Relaxed crystal structures

Na2SiH6 (P42/mnm), relaxed in r2SCAN:
{"group": "P4_2/mnm", "cell": {"a": 4.618, "c": 9.239}, "sites": [["Na", "4e", 0, 0, 0.3347], ["Si", "2a", 0, 0, 0], ["H", "4f", 0.2431, 0.2431, 0], ["H", "8j", 0.3289, 0.3289, 0.3755]]}

Ga2SeO6 (P42/mnm), relaxed in r2SCAN:
{"group": "P4_2/mnm", "cell": {"a": 4.462, "c": 8.696}, "sites": [["Ga", "4e", 0, 0, 0.3349], ["Se", "2a", 0, 0, 0], ["O", "4f", 0.2893, 0.2893, 0], ["O", "8j", 0.3122, 0.3122, 0.3443]]}

Cu2TiF6 (P42/mnm), relaxed in r2SCAN:
{"group": "P4_2/mnm", "cell": {"a": 4.763, "c": 9.73}, "sites": [["Cu", "4e", 0, 0, 0.3374], ["Ti", "2a", 0, 0, 0], ["F", "4f", 0.2792, 0.2792, 0], ["F", "8j", 0.3063, 0.3063, 0.3551]]}

Li2SnH6 (P42/mnm), relaxed in r2SCAN:
{"group": "P4_2/mnm", "cell": {"a": 4.51, "c": 8.743}, "sites": [["Li", "4e", 0, 0, 0.335], ["Sn", "2a", 0, 0, 0], ["H", "4f", 0.2918, 0.2918, 0], ["H", "8j", 0.3038, 0.3038, 0.3429]]}

Ca2ZnH6 (P42/mnm), relaxed in HSEsol:
{"group": "P4_2/mnm", "cell": {"a": 4.787, "c": 9.839}, "sites": [["Ca", "4e", 0, 0, 0.3335], ["Zn", "2a", 0, 0, 0], ["H", "4f", 0.2747, 0.2747, 0], ["H", "8j", 0.3224, 0.3224, 0.3562]]}

Li2SnBr6 (P42/mnm), relaxed in r2SCAN:
{"group": "P4_2/mnm", "cell": {"a": 6.465, "c": 11.81}, "sites": [["Li", "4e", 0, 0, 0.3331], ["Sn", "2a", 0, 0, 0], ["Br", "4f", 0.2919, 0.2919, 0], ["Br", "8j", 0.3063, 0.3063, 0.3366]]}

Li2CeCl6 (P42/mnm), relaxed in r2SCAN:
{"group": "P4_2/mnm", "cell": {"a": 6.18, "c": 11.523}, "sites": [["Li", "4e", 0, 0, 0.3344], ["Ce", "2a", 0, 0, 0], ["Cl", "4f", 0.3031, 0.3031, 0], ["Cl", "8j", 0.2995, 0.2995, 0.3301]]}

Li2TiBr2Cl4 (P42/mnm), relaxed in r2SCAN:
{"group": "P4_2/mnm", "cell": {"a": 6.162, "c": 11.001}, "sites": [["Li", "4e", 0, 0, 0.3208], ["Ti", "2a", 0, 0, 0], ["Br", "4f", 0.289, 0.289, 0], ["Cl", "8j", 0.3128, 0.3128, 0.346]]}

Zn2TeO4F2 (P42/mnm), relaxed in r2SCAN:
{"group": "P4_2/mnm", "cell": {"a": 4.673, "c": 9.415}, "sites": [["Zn", "4e", 0, 0, 0.317], ["Te", "2a", 0, 0, 0], ["F", "4f", 0.2994, 0.2994, 0], ["O", "8j", 0.3065, 0.3065, 0.3519]]}

Li2SeBr6 (P42/mnm), relaxed in HSEsol:
{"group": "P4_2/mnm", "cell": {"a": 6.302, "c": 11.594}, "sites": [["Li", "4e", 0, 0, 0.3302], ["Se", "2a", 0, 0, 0], ["Br", "4f", 0.288, 0.288, 0], ["Br", "8j", 0.3065, 0.3065, 0.338]]}

Li2ZrI6 (P42/mnm), relaxed in HSEsol:
{"group": "P4_2/mnm", "cell": {"a": 6.959, "c": 12.562}, "sites": [["Li", "4e", 0, 0, 0.3316], ["Zr", "2a", 0, 0, 0], ["I", "4f", 0.2904, 0.2904, 0], ["I", "8j", 0.3016, 0.3016, 0.3372]]}

Mg2CdH6 (P42/mnm), relaxed in HSEsol:
{"group": "P4_2/mnm", "cell": {"a": 4.56, "c": 9.071}, "sites": [["Mg", "4e", 0, 0, 0.3331], ["Cd", "2a", 0, 0, 0], ["H", "4f", 0.3075, 0.3075, 0], ["H", "8j", 0.3003, 0.3003, 0.3303]]}
